Relaxed structures: P21/m TiS3(001) on Fm-3m HfO2(110)

1 cell of TiS3(001) on 1 of HfO2(110), with [010] along [1-10]; the film is strained by +4.7% and +1.0% in the plane and −1.6% along its normal. The learned potential PET-MAD placed the film on the substrate, for up to three pairs of terminations. DFT then relaxed up to 6 Å on each side of the interface, with the rest of the substrate held and the rest of the film rigid, and the same atoms of each slab alone.

The strained slab of P21/m TiS3(001) alone (18 S and 6 Ti atoms), relaxed in r2SCAN+rVV10:
24
Lattice="3.5624 0 0 0 5.0379 0 0 0 35.84" pbc="T T F"
S 0.011 2.901 6.534
S 3.562 4.935 6.536
Ti 1.787 3.917 8.003
S 1.787 1.399 8.9
S 0.006 3.916 9.737
Ti 0.006 1.398 10.634
S 1.797 0.379 12.092
S 1.774 2.412 12.109
S 0.01 4.049 15.124
S 0.001 1.043 15.154
Ti 1.787 0.02 16.606
S 1.787 2.543 17.504
S 0.005 0.022 18.337
Ti 0.006 2.547 19.236
S 1.797 1.527 20.694
S 1.774 3.56 20.71
S 0.01 0.16 23.725
S 0.001 2.192 23.756
Ti 1.787 1.168 25.207
S 1.788 3.689 26.103
S 0.007 1.169 26.921
Ti 0.005 3.694 27.823
S 1.795 2.678 29.284
S 1.773 4.708 29.282
